Relaxed point defects in Ba2Cu2S3 (C2/m)

Each is one defect in a periodic cell, named by the atoms that it adds and removes. Nearby atoms may have rearranged, and its site needn't be the most stable one. Unless it was free, the lattice is the bulk crystal's, which may come from another functional.

One interstitial Co atom (Ba16CoCu16S24, charge -3, atomic moments summing to 1.4 μB), loosely relaxed in r2SCAN+rVV10:
57
Lattice="1.047 8.24 -6.2899 1.047 -8.24 -6.2899 -13.7196 0 0.0044" pbc="T T T"
Ba -3.075 0.023 -11.116
Cu 0.348 -0.005 -11.074
S -7.412 -0.018 -10.861
S -0.572 -2.063 -10.843
S -0.543 2.056 -10.825
Cu -6.021 1.927 -10.484
Co -5.289 4.103 -9.438
Cu -4.561 1.925 -8.394
S -3.346 4.107 -8.179
S -3.071 -4.13 -8.117
S -10.009 -2.063 -8.031
S -3.167 -0.019 -8.013
S -10.037 2.055 -8.048
Cu -4.048 -6.17 -7.814
Cu -10.936 -4.135 -7.803
Cu -4.049 -2.094 -7.808
Cu -10.928 -0.005 -7.796
Ba -7.506 0.023 -7.759
Cu -10.986 4.111 -7.842
Ba -0.671 -6.186 -7.733
Ba -0.671 -2.077 -7.736
Ba -0.838 2.049 -7.718
Ba -0.84 6.169 -7.719
Ba -7.595 -4.118 -7.622
Ba -7.63 4.118 -7.579
S -5.821 -6.206 -6.387
S -5.824 -2.055 -6.385
S 1.045 -0.012 -6.293
S 0.999 4.11 -6.34
S 1.046 8.229 -6.293
S -12.626 -4.131 -6.245
S -5.804 2.035 -6.201
S -5.805 6.184 -6.197
Ba -3.996 -4.123 -5.006
Ba -4.033 4.122 -4.962
Ba -10.789 -6.19 -4.866
Ba -10.788 -2.072 -4.865
Ba -10.956 2.055 -4.851
Ba -4.121 -0.066 -4.83
Cu -0.7 -0.011 -4.785
Cu -7.576 2.073 -4.772
Cu -0.693 4.107 -4.786
Cu -7.576 6.148 -4.771
Ba -10.956 6.164 -4.847
Cu -0.638 -4.13 -4.737
S -8.453 -0.004 -4.571
S -1.628 2.041 -4.553
S -1.586 -2.074 -4.535
S -8.555 4.111 -4.466
S -8.28 -4.13 -4.407
Cu -7.06 -1.96 -4.199
Cu -5.611 -1.961 -2.092
S -11.087 -2.073 -1.758
S -4.22 -0.006 -1.724
S -11.047 2.04 -1.742
Ba -8.553 -0.068 -1.467
Cu -11.975 -0.011 -1.506

One interstitial Co atom (Ba16CoCu16S24, charge -2, atomic moments summing to 1.2 μB), relaxed in r2SCAN+rVV10:
57
Lattice="1.047 8.24 -6.2899 1.047 -8.24 -6.2899 -13.7196 0 0.0044" pbc="T T T"
Ba -3.106 0.026 -11.096
Cu 0.329 -0.016 -11.101
S -7.407 -0.015 -10.888
S -0.575 -2.069 -10.811
S -0.54 2.045 -10.79
Cu -6.009 1.942 -10.501
Co -5.289 4.109 -9.437
Cu -4.564 1.941 -8.38
S -3.353 4.112 -8.156
S -3.073 -4.128 -8.081
S -10.006 -2.068 -8.063
S -10.039 2.047 -8.084
S -3.174 -0.014 -7.985
Cu -4.056 -6.166 -7.798
Cu -10.9 -4.131 -7.764
Cu -4.058 -2.09 -7.798
Cu -10.908 -0.013 -7.776
Ba -7.474 0.028 -7.78
Cu -10.957 4.102 -7.804
Ba -0.706 -6.19 -7.715
Ba -7.559 -4.123 -7.653
Ba -0.708 -2.071 -7.716
Ba -0.876 2.058 -7.702
Ba -0.878 6.162 -7.703
Ba -7.615 4.115 -7.594
S -5.828 -6.204 -6.379
S -5.827 -2.058 -6.375
S -12.628 -4.128 -6.252
S 1.046 -0.011 -6.295
S 1.001 4.111 -6.33
S 1.048 8.229 -6.295
S -5.799 2.035 -6.207
S -5.799 6.183 -6.206
Ba -4.012 -4.127 -4.99
Ba -10.749 -6.182 -4.882
Ba -10.747 -2.077 -4.881
Ba -10.919 2.051 -4.869
Ba -4.071 4.12 -4.927
Ba -10.919 6.17 -4.869
Cu -0.675 -4.138 -4.785
Ba -4.15 -0.067 -4.805
Cu -0.72 -0.016 -4.811
Cu -7.568 2.075 -4.783
Cu -0.729 4.108 -4.817
Cu -7.568 6.15 -4.782
S -8.451 -0.002 -4.597
S -1.584 -2.077 -4.501
S -1.624 2.042 -4.522
S -8.553 4.112 -4.5
S -8.273 -4.129 -4.427
Cu -7.061 -1.962 -4.208
Cu -5.616 -1.961 -2.084
S -11.093 -2.077 -1.795
S -11.05 2.044 -1.774
S -4.222 -0.004 -1.696
Ba -8.525 -0.066 -1.484
Cu -11.955 -0.014 -1.488

One interstitial Co atom (Ba16CoCu16S24, atomic moments summing to 1.3 μB), loosely relaxed in r2SCAN+rVV10:
57
Lattice="1.047 8.24 -6.2899 1.047 -8.24 -6.2899 -13.7196 0 0.0044" pbc="T T T"
Cu 0.364 -0.028 -11.136
Ba -3.018 0.066 -11.086
Cu -6.579 1.95 -11.051
S -0.573 -2.057 -10.855
S -7.504 -0.041 -10.846
S -0.442 2.046 -10.806
Ba -7.557 -4.111 -8.071
S -3.098 -4.116 -7.971
S -9.948 -2.055 -8.006
S -3.153 -0.024 -7.97
S -9.892 2.059 -7.972
S -3.105 4.123 -7.928
Ba -0.679 -6.171 -7.754
Ba -0.68 -2.063 -7.755
Ba -7.385 4.13 -7.763
Cu -4.061 -6.149 -7.68
Cu -10.831 -4.117 -7.717
Cu -4.062 -2.082 -7.681
Cu -10.817 0.013 -7.721
Ba -7.476 -0.047 -7.716
Cu -4.013 2.062 -7.703
Ba -0.691 2.057 -7.719
Cu -10.786 4.123 -7.697
Cu -4.013 6.184 -7.701
Ba -0.693 6.188 -7.72
S -12.639 -4.116 -6.337
S -12.654 -0.001 -6.34
S -12.66 4.124 -6.332
S -5.81 -6.004 -6.219
S -5.81 -2.23 -6.219
S -5.768 2.011 -6.22
S -5.768 6.236 -6.219
Co -6.742 -4.117 -5.309
Cu -7.618 2.072 -4.883
Cu -0.714 4.123 -4.857
Cu -7.618 6.174 -4.883
Ba -11.011 -6.203 -4.795
Cu -0.599 -4.118 -4.813
Ba -11.009 -2.033 -4.794
Cu -7.625 -1.944 -4.761
Ba -4.064 -0.074 -4.795
Cu -0.683 0.033 -4.844
Ba -10.982 2.064 -4.841
S -8.556 4.123 -4.796
Ba -4.076 4.13 -4.793
Ba -10.979 6.182 -4.84
Ba -3.811 -4.11 -4.736
S -8.55 0.047 -4.556
S -1.622 2.063 -4.565
S -8.702 -4.117 -4.538
S -1.488 -2.041 -4.516
S -10.941 -2.052 -1.683
S -4.201 0.031 -1.679
S -10.994 2.062 -1.717
Cu -11.864 -0.006 -1.432
Ba -8.522 0.039 -1.424
S -13.701 0.005 -0.052

One interstitial Co atom (Ba16CoCu16S24, charge +2, atomic moments summing to 2.8 μB), loosely relaxed in r2SCAN+rVV10:
57
Lattice="1.047 8.24 -6.2899 1.047 -8.24 -6.2899 -13.7196 0 0.0044" pbc="T T T"
Ba -2.956 0.038 -11.063
Cu 0.414 -0.049 -11.133
S -0.557 -2.061 -10.859
S -7.556 -0.038 -10.852
S -0.36 2.037 -10.804
Ba -7.567 -4.118 -8.133
S -3.195 -4.117 -7.977
S -9.894 -2.061 -7.963
S -3.218 -0.037 -7.964
S -9.873 2.061 -7.961
S -3.198 4.124 -8.017
Ba -0.663 -6.177 -7.77
Ba -0.663 -2.057 -7.77
Cu -10.78 -4.117 -7.69
Cu -10.792 0.007 -7.719
Ba -7.49 -0.015 -7.734
Cu -4.062 2.057 -7.705
Ba -0.717 2.059 -7.715
Cu -10.783 4.123 -7.695
Ba -7.406 4.123 -7.729
Cu -4.06 6.19 -7.701
Ba -0.716 6.187 -7.715
Cu -4.064 -6.146 -7.641
Cu -4.064 -2.087 -7.641
S -12.619 -4.117 -6.375
S 1.062 0.01 -6.394
S 1.048 4.123 -6.373
S -5.782 1.997 -6.186
S -5.782 6.25 -6.184
S -5.803 -5.998 -6.127
S -5.804 -2.236 -6.127
Co -6.628 -4.117 -5.258
Cu -7.672 2.065 -4.916
Cu -0.702 4.124 -4.873
Cu -7.672 6.18 -4.915
Cu -7.668 -6.313 -4.825
Ba -11.094 -6.215 -4.773
Cu -0.511 -4.117 -4.806
Ba -11.094 -2.019 -4.773
Cu -7.668 -1.921 -4.824
Ba -4.003 -0.03 -4.773
Cu -0.632 0.056 -4.84
Ba -11.042 2.059 -4.833
S -8.611 4.122 -4.818
Ba -4.057 4.122 -4.823
Ba -11.042 6.186 -4.833
Ba -3.609 -4.118 -4.738
S -8.603 0.044 -4.562
S -1.603 2.069 -4.569
S -8.655 -4.118 -4.549
S -1.406 -2.03 -4.514
S -10.92 -2.055 -1.671
S -4.264 0.043 -1.674
S -10.942 2.067 -1.673
Cu -11.839 -0.002 -1.429
Ba -8.537 0.022 -1.444
S 0.016 -0.004 -0.105
